Relaxed surfaces of Sc5As4Te (Immm)

Miller indices refer to the conventional cell with roughly a = 3.8 Å, b = 5.5 Å, c = 19.2 Å. A slab's termination, or an adsorbate's site, needn't be the most stable one. Unless it was free, the lattice is the bulk crystal's, which may come from another functional.

A (010) slab (16 As, 20 Sc and 4 Te atoms), relaxed in LDA:
40
Lattice="3.8323 0 0 0 19.2194 0 0 0 23.074" pbc="T T F"
Te 1.916 9.61 7.037
As 1.916 5.653 7.378
As 1.916 13.567 7.378
Sc 0 0 7.546
As 1.916 1.891 7.453
As 1.916 17.328 7.453
Sc 0 7.427 7.593
Sc 0 11.792 7.593
Sc 0 3.766 7.657
Sc 0 15.454 7.657
Sc 1.916 9.61 9.973
Sc 1.916 5.784 10.149
Sc 1.916 13.435 10.149
Sc 1.916 2.121 10.218
As 0 7.702 10.154
As 0 11.518 10.154
Sc 1.916 17.099 10.218
Te 0 0 10.291
As 0 3.901 10.25
As 0 15.318 10.25
As 1.916 5.709 12.824
Te 1.916 9.61 12.783
As 1.916 13.511 12.824
As 1.916 1.908 12.92
Sc 0 3.826 12.925
Sc 0 7.489 12.856
Sc 0 11.73 12.856
Sc 0 15.394 12.925
As 1.916 17.311 12.92
Sc 0 0 13.101
Sc 1.916 5.844 15.417
Sc 1.916 13.375 15.417
Sc 1.916 2.182 15.481
Sc 1.916 9.61 15.528
Sc 1.916 17.037 15.481
As 0 7.719 15.621
As 0 11.501 15.621
As 0 3.957 15.696
As 0 15.262 15.696
Te 0 0 16.037

A (105) slab (16 As, 20 Sc and 4 Te atoms), relaxed in LDA:
40
Lattice="5.4493 0 0 -2.7247 13.5697 0 0 0 23.3636" pbc="T T F"
Te 0 8.162 7.251
As 0 2.662 7.489
As 2.725 5.423 7.53
As 2.725 0.054 7.563
Sc 0 5.254 7.608
As 2.725 10.877 7.567
Sc 2.725 2.711 7.784
Sc 2.725 8.175 7.805
Sc 0 11.034 7.801
Sc 2.725 13.544 7.791
Sc 0 2.574 10.17
Sc 2.725 0.037 10.328
Sc 2.725 5.443 10.288
Sc 0 8.328 10.35
Sc 2.725 10.866 10.313
As 2.725 2.738 10.38
Te 0 5.457 10.352
As 2.725 8.158 10.358
As 0 10.931 10.375
As 2.725 13.541 10.382
As 2.725 0.041 13.005
Te 0 2.742 13.011
As 2.725 5.461 12.983
As 0 8.228 12.982
Sc 2.725 8.162 13.036
As 2.725 10.838 12.988
Sc 2.725 13.441 13.014
Sc 2.725 2.756 13.075
Sc 0 10.903 13.05
Sc 0 5.625 13.193
Sc 2.725 0.024 15.558
Sc 2.725 5.488 15.579
Sc 0 8.225 15.573
Sc 2.725 10.735 15.563
As 2.725 2.776 15.834
Sc 0 2.945 15.756
As 2.725 8.145 15.8
As 0 10.892 15.796
As 0 5.538 15.875
Te 0 0.037 16.112

A (001) slab (16 As, 20 Sc and 4 Te atoms), relaxed in LDA:
40
Lattice="5.4493 0 0 0 7.6646 0 0 0 34.1194" pbc="T T F"
Te 2.725 0 7.229
Sc 0 0 7.851
As 0 1.974 9.378
As 0 5.691 9.378
Sc 2.725 1.812 9.583
Sc 2.725 5.853 9.583
Sc 0 0 11.31
Sc 0 3.832 11.268
As 2.725 3.832 11.271
As 2.725 0 11.397
As 0 1.917 13.151
Sc 2.725 1.944 13.242
As 0 5.748 13.151
Sc 2.725 5.721 13.242
Sc 0 0 14.926
Sc 0 3.832 14.913
As 2.725 0 15.133
As 2.725 3.832 15.149
Te 0 1.92 17.06
Sc 2.725 1.906 17.06
Te 0 5.745 17.06
Sc 2.725 5.759 17.06
As 2.725 0 18.986
As 2.725 3.832 18.971
Sc 0 0 19.193
Sc 0 3.832 19.207
Sc 2.725 1.944 20.877
Sc 2.725 5.721 20.877
As 0 1.917 20.969
As 0 5.748 20.969
As 2.725 0 22.722
Sc 0 0 22.809
As 2.725 3.832 22.848
Sc 0 3.832 22.852
Sc 2.725 1.812 24.537
Sc 2.725 5.853 24.537
As 0 1.974 24.742
As 0 5.691 24.742
Sc 0 0 26.268
Te 2.725 0 26.89

A (011) slab (24 As, 30 Sc and 6 Te atoms), relaxed in LDA:
60
Lattice="7.6646 0 0 1.9161 9.9885 0 0 0 30.628" pbc="T T F"
Te 7.668 0.442 7.095
Sc 3.689 8.592 8.269
Sc 7.808 8.595 8.27
As 5.75 6.984 8.438
As 1.915 6.816 8.568
Sc 7.628 5.165 9.249
Sc 3.869 5.168 9.265
As 5.738 3.336 9.523
As 1.928 3.356 9.522
Sc 7.675 1.484 9.776
Sc 3.823 1.583 10.062
As 3.84 9.685 10.599
As 7.657 9.69 10.596
Sc 5.749 7.844 11.136
Sc 1.917 7.821 11.193
As 3.839 6.023 11.708
As 7.658 6.021 11.7
Sc 1.911 4.3 12.174
Sc 5.754 4.301 12.177
Te 7.666 2.196 12.559
Te 3.832 2.233 12.697
Sc 1.915 0.188 13.305
Sc 5.75 0.189 13.304
As 5.75 8.461 13.748
As 1.915 8.465 13.763
Sc 3.834 6.658 14.314
Sc 7.663 6.661 14.316
As 1.916 4.814 14.802
As 5.748 4.814 14.805
Sc 7.664 2.952 15.254
Sc 3.832 2.994 15.374
As 1.916 1.132 15.826
As 5.749 1.132 15.823
Sc 1.915 9.276 16.314
Sc 5.75 9.273 16.312
As 3.833 7.47 16.865
As 7.663 7.474 16.88
Sc 1.917 5.758 17.323
Sc 5.747 5.757 17.324
Te 7.665 3.713 17.931
Te 3.831 3.75 18.069
Sc 1.921 1.645 18.454
Sc 5.743 1.645 18.451
As 1.909 9.911 18.92
As 5.755 9.914 18.928
Sc 3.832 8.113 19.435
Sc 7.664 8.091 19.492
As 1.909 6.25 20.029
As 5.756 6.244 20.032
Sc 7.674 4.363 20.566
Sc 3.822 4.462 20.852
As 1.905 2.59 21.106
As 5.759 2.609 21.105
Sc 3.869 0.781 21.379
Sc 7.628 0.778 21.363
As 3.833 9.118 22.06
As 7.663 8.95 22.19
Sc 2.059 7.343 22.359
Sc 5.605 7.339 22.358
Te 3.829 5.504 23.533
